Relaxed structures from a DFT study of the Σ13 (431)[-111] symmetric tilt grain boundary in fcc Ag

They can include metastable forms and reference structures, such as a clean host or a free molecule. Learned potentials proposed many of the starting structures, and made any amorphous part.

One form of the boundary (Ag62), relaxed in r2SCAN:
62
Lattice="7.1102 0 0 2.3701 6.0425 0 0 0 25.5886" pbc="T T T"
Ag 7.122 4.899 0.112
Ag 2.374 0.462 0.651
Ag 7.096 2.061 0.994
Ag 4.718 3.728 1.339
Ag 2.412 5.333 1.857
Ag 4.738 0.923 2.218
Ag 2.312 2.572 2.632
Ag 7.104 4.241 2.809
Ag 4.803 5.811 3.552
Ag 7.089 1.268 3.868
Ag 4.734 3.041 4.035
Ag 4.781 0.358 5.377
Ag 2.402 1.945 5.377
Ag 7.236 3.624 5.377
Ag 2.717 4.84 5.377
Ag 4.734 3.041 6.72
Ag 7.089 1.268 6.886
Ag 4.803 5.811 7.202
Ag 7.104 4.241 7.945
Ag 2.312 2.572 8.123
Ag 4.738 0.923 8.537
Ag 2.412 5.333 8.898
Ag 4.718 3.728 9.416
Ag 7.096 2.061 9.761
Ag 2.374 0.462 10.104
Ag 7.122 4.899 10.642
Ag 2.354 3.256 10.951
Ag 4.738 1.623 11.366
Ag 0 0 11.774
Ag 4.742 4.42 12.183
Ag 7.126 2.787 12.598
Ag 2.359 1.144 12.907
Ag 7.106 5.581 13.445
Ag 2.384 3.981 13.788
Ag 4.763 2.314 14.133
Ag 7.068 0.71 14.651
Ag 4.743 5.12 15.012
Ag 7.168 3.47 15.426
Ag 2.376 1.801 15.603
Ag 4.677 0.232 16.346
Ag 2.391 4.775 16.663
Ag 4.746 3.002 16.829
Ag 6.764 1.202 18.172
Ag 2.244 2.418 18.172
Ag 7.078 4.098 18.172
Ag 4.7 5.684 18.172
Ag 4.746 3.002 19.514
Ag 2.391 4.775 19.681
Ag 4.677 0.232 19.997
Ag 2.376 1.801 20.74
Ag 7.168 3.47 20.917
Ag 4.743 5.12 21.331
Ag 7.068 0.71 21.692
Ag 4.763 2.314 22.21
Ag 2.384 3.981 22.555
Ag 7.106 5.581 22.898
Ag 2.359 1.144 23.436
Ag 7.126 2.787 23.745
Ag 4.742 4.42 24.16
Ag 0 0 24.569
Ag 4.738 1.623 24.977
Ag 2.354 3.256 25.392

One form of the boundary (Ag64), relaxed in r2SCAN:
64
Lattice="7.1102 0 0 2.3701 6.0425 0 0 0 26.4606" pbc="T T T"
Ag 3.538 1.041 0.189
Ag 1.195 2.686 0.545
Ag 5.936 4.3 1.018
Ag 3.541 5.891 1.41
Ag 5.902 1.52 1.732
Ag 3.604 3.119 2.269
Ag 8.291 4.759 2.613
Ag 3.5 0.355 3.031
Ag 1.182 2.032 3.228
Ag 5.99 3.602 3.945
Ag 3.533 5.094 4.279
Ag 5.921 0.83 4.442
Ag 1.322 1.404 5.789
Ag 3.913 2.626 5.789
Ag 8.337 4.183 5.789
Ag 5.962 5.769 5.789
Ag 5.921 0.83 7.136
Ag 3.533 5.094 7.299
Ag 5.99 3.602 7.633
Ag 1.182 2.032 8.35
Ag 3.5 0.355 8.547
Ag 8.291 4.759 8.965
Ag 3.604 3.119 9.31
Ag 5.902 1.52 9.846
Ag 3.541 5.891 10.168
Ag 5.936 4.3 10.56
Ag 1.195 2.686 11.033
Ag 3.538 1.041 11.389
Ag 8.293 5.469 11.811
Ag 3.571 3.827 12.173
Ag 5.909 2.216 12.636
Ag 1.187 0.574 12.997
Ag 5.943 5.002 13.42
Ag 8.285 3.356 13.775
Ag 3.545 1.742 14.248
Ag 5.939 0.151 14.64
Ag 3.579 4.522 14.962
Ag 5.876 2.924 15.499
Ag 1.189 1.284 15.844
Ag 5.98 5.687 16.261
Ag 8.299 4.011 16.459
Ag 3.49 2.44 17.175
Ag 5.948 0.948 17.509
Ag 3.559 5.212 17.673
Ag 3.518 0.273 19.019
Ag 1.143 1.86 19.019
Ag 5.567 3.416 19.019
Ag 8.158 4.638 19.019
Ag 3.559 5.212 20.366
Ag 5.948 0.948 20.529
Ag 3.49 2.44 20.864
Ag 8.299 4.011 21.58
Ag 5.98 5.687 21.777
Ag 1.189 1.284 22.195
Ag 5.876 2.924 22.54
Ag 3.579 4.522 23.076
Ag 5.939 0.151 23.399
Ag 3.545 1.742 23.791
Ag 8.285 3.356 24.264
Ag 5.943 5.002 24.619
Ag 1.187 0.574 25.041
Ag 5.909 2.216 25.403
Ag 3.571 3.827 25.866
Ag 8.293 5.469 26.228

One form of the boundary (Ag126), relaxed in r2SCAN:
126
Lattice="11.8503 -6.0425 0 2.3701 6.0425 0 0 0 26.0209" pbc="T T T"
Ag 3.54 0.03 0.24
Ag 10.68 -0.03 0.541
Ag 1.188 1.628 0.789
Ag 8.302 1.629 0.818
Ag 5.92 3.263 1.119
Ag 10.648 -2.812 1.305
Ag 3.548 4.91 1.472
Ag 8.304 -1.16 1.602
Ag 5.953 0.459 1.979
Ag 13.06 0.444 2.139
Ag 3.552 2.106 2.303
Ag 8.28 -3.99 2.496
Ag 5.893 -2.297 2.79
Ag 13.007 -2.331 2.79
Ag 3.563 -0.628 2.998
Ag 10.733 -0.728 3.403
Ag 1.21 0.93 3.665
Ag 8.32 0.914 3.666
Ag 5.906 2.496 3.93
Ag 10.597 -3.503 4.125
Ag 3.522 4.211 4.206
Ag 8.286 -1.814 4.308
Ag 6.038 -0.175 5.005
Ag 13.144 -0.222 5.078
Ag 3.574 1.43 5.238
Ag 10.635 1.274 5.391
Ag 5.916 -3.008 5.526
Ag 12.975 -2.99 5.526
Ag 3.546 -1.332 5.595
Ag 10.685 -4.092 6.896
Ag 8.398 -2.39 6.896
Ag 11.005 -1.184 6.896
Ag 8.293 0.394 6.896
Ag 1.351 0.467 6.896
Ag 5.9 2.036 6.896
Ag 3.51 3.737 6.896
Ag 3.546 -1.332 8.197
Ag 5.916 -3.008 8.266
Ag 12.975 -2.99 8.266
Ag 10.635 1.274 8.401
Ag 3.574 1.43 8.554
Ag 13.144 -0.222 8.714
Ag 6.038 -0.175 8.787
Ag 8.286 -1.814 9.484
Ag 3.522 4.211 9.586
Ag 10.597 -3.503 9.666
Ag 5.906 2.496 9.862
Ag 1.21 0.93 10.127
Ag 8.32 0.914 10.126
Ag 10.733 -0.728 10.389
Ag 3.563 -0.628 10.794
Ag 5.893 -2.297 11.002
Ag 13.007 -2.331 11.002
Ag 8.28 -3.99 11.296
Ag 3.552 2.106 11.489
Ag 13.06 0.444 11.653
Ag 5.953 0.459 11.813
Ag 8.304 -1.16 12.189
Ag 3.548 4.91 12.32
Ag 10.648 -2.812 12.487
Ag 5.92 3.263 12.673
Ag 1.188 1.628 13.003
Ag 8.302 1.629 12.974
Ag 10.68 -0.03 13.251
Ag 3.54 0.03 13.551
Ag 5.918 -1.629 13.828
Ag 13.033 -1.628 13.8
Ag 8.3 -3.263 14.13
Ag 3.572 2.812 14.316
Ag 10.672 -4.91 14.483
Ag 5.917 1.16 14.613
Ag 8.268 -0.459 14.99
Ag 1.161 -0.444 15.149
Ag 10.669 -2.106 15.313
Ag 5.94 3.99 15.506
Ag 1.213 2.331 15.801
Ag 8.327 2.297 15.8
Ag 10.657 0.628 16.009
Ag 3.487 0.728 16.413
Ag 5.901 -0.914 16.676
Ag 13.011 -0.93 16.676
Ag 8.314 -2.496 16.94
Ag 3.624 3.503 17.136
Ag 10.699 -4.211 17.216
Ag 5.934 1.814 17.319
Ag 8.182 0.175 18.015
Ag 1.076 0.222 18.089
Ag 10.646 -1.43 18.248
Ag 3.586 -1.274 18.401
Ag 1.246 2.99 18.536
Ag 8.304 3.008 18.536
Ag 10.674 1.332 18.605
Ag 10.71 -3.737 19.906
Ag 8.32 -2.036 19.906
Ag 12.87 -0.467 19.906
Ag 5.927 -0.394 19.906
Ag 3.215 1.184 19.906
Ag 5.823 2.39 19.906
Ag 3.535 4.092 19.906
Ag 10.674 1.332 21.208
Ag 1.246 2.99 21.277
Ag 8.304 3.008 21.277
Ag 3.586 -1.274 21.411
Ag 10.646 -1.43 21.565
Ag 1.076 0.222 21.724
Ag 8.182 0.175 21.798
Ag 5.934 1.814 22.494
Ag 10.699 -4.211 22.597
Ag 3.624 3.503 22.677
Ag 8.314 -2.496 22.873
Ag 5.901 -0.914 23.136
Ag 13.011 -0.93 23.137
Ag 3.487 0.728 23.4
Ag 10.657 0.628 23.804
Ag 1.213 2.331 24.012
Ag 8.327 2.297 24.013
Ag 5.94 3.99 24.307
Ag 10.669 -2.106 24.499
Ag 1.161 -0.444 24.663
Ag 8.268 -0.459 24.823
Ag 5.917 1.16 25.2
Ag 10.672 -4.91 25.33
Ag 3.572 2.812 25.497
Ag 8.3 -3.263 25.683
Ag 5.918 -1.629 25.985
Ag 13.033 -1.628 26.013

One form of the boundary (Ag64), relaxed in r2SCAN:
64
Lattice="7.1102 0 0 2.3701 6.0425 0 0 0 26.4529" pbc="T T T"
Ag 8.284 4.762 0.283
Ag 3.545 0.334 0.756
Ag 1.202 1.979 1.112
Ag 5.926 3.594 1.534
Ag 3.538 5.236 1.895
Ag 5.942 0.805 2.358
Ag 3.553 2.447 2.72
Ag 8.278 4.061 3.142
Ag 5.935 5.707 3.497
Ag 1.196 1.279 3.971
Ag 5.912 2.87 4.363
Ag 3.532 4.541 4.684
Ag 5.975 0.097 5.22
Ag 3.552 1.737 5.566
Ag 8.241 3.377 5.984
Ag 5.923 5.053 6.18
Ag 1.25 0.58 6.897
Ag 5.904 2.07 7.231
Ag 3.554 3.851 7.393
Ag 3.599 1.16 8.742
Ag 1.226 2.747 8.74
Ag 6.067 4.424 8.739
Ag 8.656 5.647 8.744
Ag 3.555 3.853 10.086
Ag 5.905 2.073 10.25
Ag 1.251 0.582 10.585
Ag 5.924 5.056 11.298
Ag 8.242 3.379 11.496
Ag 3.552 1.739 11.915
Ag 5.975 0.099 12.26
Ag 3.533 4.544 12.796
Ag 5.912 2.872 13.117
Ag 1.196 1.281 13.51
Ag 5.936 5.709 13.982
Ag 8.278 4.063 14.338
Ag 3.554 2.449 14.76
Ag 5.942 0.807 15.122
Ag 3.539 5.238 15.585
Ag 5.927 3.596 15.946
Ag 1.202 1.982 16.369
Ag 3.545 0.335 16.723
Ag 8.284 4.764 17.197
Ag 3.568 3.173 17.59
Ag 5.948 1.501 17.91
Ag 3.506 5.946 18.446
Ag 5.929 4.305 18.792
Ag 1.239 2.666 19.21
Ag 3.558 0.989 19.406
Ag 8.23 5.462 20.123
Ag 3.576 3.972 20.458
Ag 5.926 2.192 20.62
Ag 0.825 0.395 21.97
Ag 3.413 1.619 21.965
Ag 8.254 3.295 21.966
Ag 5.882 4.883 21.969
Ag 5.925 2.19 23.313
Ag 3.576 3.969 23.476
Ag 8.23 5.46 23.812
Ag 3.556 0.987 24.525
Ag 1.238 2.663 24.723
Ag 5.928 4.303 25.141
Ag 3.505 5.944 25.487
Ag 5.947 1.499 26.022
Ag 3.568 3.17 26.343

One form of the boundary (Ag64), relaxed in r2SCAN:
64
Lattice="7.1102 0 0 2.3701 6.0425 0 0 0 26.461" pbc="T T T"
Ag 7.097 5.891 0.183
Ag 2.347 1.52 0.505
Ag 7.159 3.118 1.041
Ag 4.736 4.758 1.386
Ag 7.055 0.355 1.804
Ag 4.737 2.031 2.002
Ag 2.435 3.601 2.717
Ag 7.088 5.093 3.052
Ag 2.366 0.829 3.215
Ag 4.878 1.403 4.562
Ag 7.469 2.625 4.562
Ag 4.782 4.181 4.562
Ag 2.408 5.768 4.562
Ag 2.366 0.829 5.909
Ag 7.088 5.093 6.072
Ag 2.435 3.601 6.407
Ag 4.737 2.031 7.122
Ag 7.055 0.355 7.32
Ag 4.736 4.758 7.738
Ag 7.159 3.118 8.083
Ag 2.347 1.52 8.619
Ag 7.097 5.891 8.941
Ag 2.381 4.3 9.334
Ag 4.75 2.686 9.806
Ag 7.093 1.04 10.162
Ag 4.738 5.469 10.584
Ag 7.127 3.827 10.946
Ag 2.354 2.216 11.408
Ag 4.742 0.574 11.77
Ag 2.387 5.002 12.193
Ag 4.73 3.356 12.548
Ag 7.1 1.742 13.021
Ag 2.384 0.151 13.413
Ag 7.134 4.522 13.736
Ag 2.321 2.924 14.271
Ag 4.744 1.284 14.617
Ag 2.425 5.688 15.035
Ag 4.743 4.011 15.232
Ag 7.045 2.441 15.948
Ag 2.392 0.95 16.282
Ag 7.114 5.213 16.446
Ag 7.073 0.275 17.793
Ag 4.698 1.861 17.793
Ag 2.011 3.417 17.793
Ag 4.602 4.64 17.793
Ag 7.114 5.213 19.139
Ag 2.392 0.95 19.303
Ag 7.045 2.441 19.637
Ag 4.743 4.011 20.353
Ag 2.425 5.688 20.55
Ag 4.744 1.284 20.968
Ag 2.321 2.924 21.314
Ag 7.134 4.522 21.849
Ag 2.384 0.151 22.172
Ag 7.1 1.742 22.564
Ag 4.73 3.356 23.037
Ag 2.387 5.002 23.392
Ag 4.742 0.574 23.815
Ag 2.354 2.216 24.177
Ag 7.127 3.827 24.639
Ag 4.738 5.469 25.001
Ag 7.093 1.04 25.423
Ag 4.75 2.686 25.779
Ag 2.381 4.3 26.251

One form of the boundary (Ag126), relaxed in r2SCAN:
126
Lattice="11.8503 -6.0425 0 2.3701 6.0425 0 0 0 26.0849" pbc="T T T"
Ag 3.56 1.037 0.285
Ag 10.637 1.047 0.277
Ag 1.195 2.688 0.626
Ag 8.317 2.659 0.732
Ag 3.573 -1.752 1.108
Ag 10.648 -1.743 1.108
Ag 1.165 -0.153 1.492
Ag 8.264 -0.114 1.563
Ag 10.631 -4.502 1.794
Ag 5.95 1.522 1.833
Ag 3.609 3.103 2.345
Ag 8.323 -2.923 2.416
Ag 5.916 -1.36 2.736
Ag 13.017 -1.283 2.682
Ag 10.623 0.35 3.065
Ag 3.493 0.351 3.084
Ag 1.161 2.053 3.276
Ag 8.435 2 3.816
Ag 5.979 3.566 4.003
Ag 10.693 -2.412 4.07
Ag 3.517 5.085 4.32
Ag 8.257 -0.848 4.378
Ag 10.645 -5.186 4.47
Ag 5.925 0.811 4.477
Ag 8.471 -3.392 5.798
Ag 5.939 -1.922 5.798
Ag 13.031 -1.843 5.798
Ag 3.592 -0.292 5.798
Ag 10.621 -0.139 5.798
Ag 1.326 1.396 5.798
Ag 3.896 2.597 5.798
Ag 10.645 -5.186 7.127
Ag 5.925 0.811 7.12
Ag 8.257 -0.848 7.219
Ag 3.517 5.085 7.276
Ag 10.693 -2.412 7.526
Ag 5.979 3.566 7.593
Ag 8.435 2 7.781
Ag 1.161 2.053 8.321
Ag 10.623 0.35 8.532
Ag 3.493 0.351 8.513
Ag 5.916 -1.36 8.86
Ag 13.017 -1.283 8.915
Ag 8.323 -2.923 9.181
Ag 3.609 3.103 9.251
Ag 10.631 -4.502 9.803
Ag 5.95 1.522 9.764
Ag 8.264 -0.114 10.033
Ag 1.165 -0.153 10.105
Ag 3.573 -1.752 10.489
Ag 10.648 -1.743 10.488
Ag 8.317 2.659 10.864
Ag 1.195 2.688 10.971
Ag 3.56 1.037 11.312
Ag 10.637 1.047 11.32
Ag 5.934 -0.593 11.723
Ag 13.024 -0.571 11.734
Ag 8.28 -2.207 12.071
Ag 3.582 3.816 12.08
Ag 10.638 -3.816 12.559
Ag 5.94 2.207 12.568
Ag 1.196 0.571 12.905
Ag 8.287 0.593 12.916
Ag 3.583 -1.047 13.319
Ag 10.66 -1.037 13.328
Ag 13.025 -2.688 13.668
Ag 5.903 -2.659 13.775
Ag 3.573 1.743 14.151
Ag 10.647 1.752 14.15
Ag 13.055 0.153 14.534
Ag 5.957 0.114 14.606
Ag 3.589 4.502 14.836
Ag 8.27 -1.522 14.875
Ag 10.611 -3.103 15.388
Ag 5.897 2.923 15.459
Ag 1.204 1.283 15.724
Ag 8.305 1.36 15.779
Ag 10.727 -0.351 16.126
Ag 3.597 -0.35 16.107
Ag 13.059 -2.053 16.319
Ag 5.786 -2 16.859
Ag 8.241 -3.566 17.046
Ag 3.527 2.412 17.113
Ag 10.703 -5.085 17.363
Ag 5.964 0.848 17.421
Ag 8.295 -0.811 17.52
Ag 3.576 5.186 17.512
Ag 10.325 -2.597 18.841
Ag 12.895 -1.396 18.841
Ag 3.6 0.139 18.841
Ag 10.629 0.292 18.841
Ag 1.189 1.843 18.841
Ag 8.281 1.922 18.841
Ag 5.749 3.392 18.841
Ag 8.295 -0.811 20.162
Ag 3.576 5.186 20.17
Ag 10.703 -5.085 20.319
Ag 5.964 0.848 20.261
Ag 8.241 -3.566 20.636
Ag 3.527 2.412 20.569
Ag 5.786 -2 20.823
Ag 13.059 -2.053 21.363
Ag 10.727 -0.351 21.555
Ag 3.597 -0.35 21.575
Ag 8.305 1.36 21.903
Ag 1.204 1.283 21.957
Ag 5.897 2.923 22.223
Ag 10.611 -3.103 22.294
Ag 8.27 -1.522 22.807
Ag 3.589 4.502 22.845
Ag 5.957 0.114 23.076
Ag 13.055 0.153 23.148
Ag 3.573 1.743 23.531
Ag 10.647 1.752 23.531
Ag 5.903 -2.659 23.907
Ag 13.025 -2.688 24.014
Ag 3.583 -1.047 24.363
Ag 10.66 -1.037 24.354
Ag 1.196 0.571 24.777
Ag 8.287 0.593 24.766
Ag 10.638 -3.816 25.123
Ag 5.94 2.207 25.113
Ag 8.28 -2.207 25.611
Ag 3.582 3.816 25.602
Ag 13.024 -0.571 25.947
Ag 5.934 -0.593 25.959

The cleaved cell (Ag64), relaxed in r2SCAN:
64
Lattice="7.1102 0 0 2.3701 6.0425 0 0 0 39.4606" pbc="T T F"
Ag 1.244 1.352 7.055
Ag 5.947 5.769 7.416
Ag 8.293 4.129 7.744
Ag 3.584 2.513 8.095
Ag 5.942 0.875 8.456
Ag 3.557 5.252 8.865
Ag 5.93 3.628 9.256
Ag 1.189 2.035 9.731
Ag 3.582 0.406 10.141
Ag 8.318 4.833 10.523
Ag 3.594 3.203 10.909
Ag 5.952 1.577 11.323
Ag 3.592 5.982 11.713
Ag 5.968 4.356 12.124
Ag 1.223 2.725 12.499
Ag 3.598 1.105 12.943
Ag 8.346 5.53 13.331
Ag 3.608 3.887 13.717
Ag 5.959 2.266 14.153
Ag 1.246 0.632 14.529
Ag 6.003 5.06 14.955
Ag 8.336 3.401 15.265
Ag 3.602 1.8 15.8
Ag 6.003 0.21 16.166
Ag 3.648 4.572 16.497
Ag 5.937 2.968 17.033
Ag 1.245 1.329 17.383
Ag 6.043 5.732 17.788
Ag 8.372 4.056 17.937
Ag 3.547 2.476 18.732
Ag 5.999 0.993 19.051
Ag 3.612 5.246 19.197
Ag 3.543 0.271 20.54
Ag 8.184 4.632 20.5
Ag 1.169 1.855 20.618
Ag 5.604 3.414 20.694
Ag 3.548 5.175 21.886
Ag 5.947 0.898 22.069
Ag 3.488 2.403 22.411
Ag 8.273 3.96 23.063
Ag 5.968 5.636 23.279
Ag 1.181 1.243 23.721
Ag 5.865 2.883 24.07
Ag 3.55 4.481 24.593
Ag 5.925 0.099 24.919
Ag 3.537 1.699 25.304
Ag 8.264 3.317 25.784
Ag 5.92 4.965 26.118
Ag 1.167 0.541 26.556
Ag 5.892 2.17 26.93
Ag 3.531 3.784 27.375
Ag 8.27 5.427 27.751
Ag 3.522 1.011 28.141
Ag 1.157 2.639 28.573
Ag 5.892 4.269 28.934
Ag 3.52 5.882 29.345
Ag 5.866 1.477 29.725
Ag 3.501 3.063 30.229
Ag 8.242 4.691 30.603
Ag 3.51 0.308 31.005
Ag 1.154 1.952 31.383
Ag 5.872 3.572 31.721
Ag 3.52 5.209 32.069
Ag 5.92 0.791 32.405

The cleaved cell (Ag64), relaxed in r2SCAN:
64
Lattice="7.1102 0 0 2.3701 6.0425 0 0 0 39.4606" pbc="T T F"
Ag 5.965 3.707 6.904
Ag 3.673 0.391 7.604
Ag 8.365 4.792 7.934
Ag 3.59 3.155 8.282
Ag 6.004 1.539 8.666
Ag 3.616 5.947 9.002
Ag 5.982 4.334 9.558
Ag 1.241 2.659 9.8
Ag 3.601 1.092 10.329
Ag 8.378 5.512 10.692
Ag 3.607 3.867 11.085
Ag 5.978 2.245 11.515
Ag 1.256 0.614 11.872
Ag 6.014 5.038 12.32
Ag 8.347 3.38 12.612
Ag 3.612 1.785 13.153
Ag 6.013 0.189 13.51
Ag 3.648 4.561 13.845
Ag 5.943 2.955 14.389
Ag 1.254 1.32 14.719
Ag 6.052 5.718 15.133
Ag 8.373 4.044 15.298
Ag 3.548 2.469 16.083
Ag 6.013 0.97 16.393
Ag 3.625 5.241 16.544
Ag 3.576 0.274 17.886
Ag 1.202 1.866 17.912
Ag 5.632 3.425 17.899
Ag 8.218 4.637 17.868
Ag 3.605 5.214 19.228
Ag 5.999 0.946 19.391
Ag 3.541 2.444 19.715
Ag 8.34 4.007 20.434
Ag 6.025 5.683 20.634
Ag 1.236 1.284 21.06
Ag 5.921 2.921 21.406
Ag 3.615 4.522 21.931
Ag 5.985 0.151 22.259
Ag 3.592 1.748 22.633
Ag 8.323 3.357 23.128
Ag 5.986 5.007 23.456
Ag 1.233 0.586 23.893
Ag 5.95 2.217 24.273
Ag 3.597 3.837 24.71
Ag 8.339 5.475 25.089
Ag 3.594 1.053 25.48
Ag 1.219 2.678 25.913
Ag 5.963 4.313 26.286
Ag 3.59 5.933 26.708
Ag 5.957 1.519 27.097
Ag 3.588 3.138 27.518
Ag 8.325 4.773 27.907
Ag 3.58 0.36 28.304
Ag 1.218 1.989 28.717
Ag 5.949 3.617 29.096
Ag 3.58 5.231 29.495
Ag 5.929 0.825 29.881
Ag 3.561 2.412 30.378
Ag 8.302 4.039 30.753
Ag 5.945 5.701 31.16
Ag 1.215 1.299 31.53
Ag 5.932 2.916 31.872
Ag 3.581 4.558 32.217
Ag 5.988 0.138 32.557
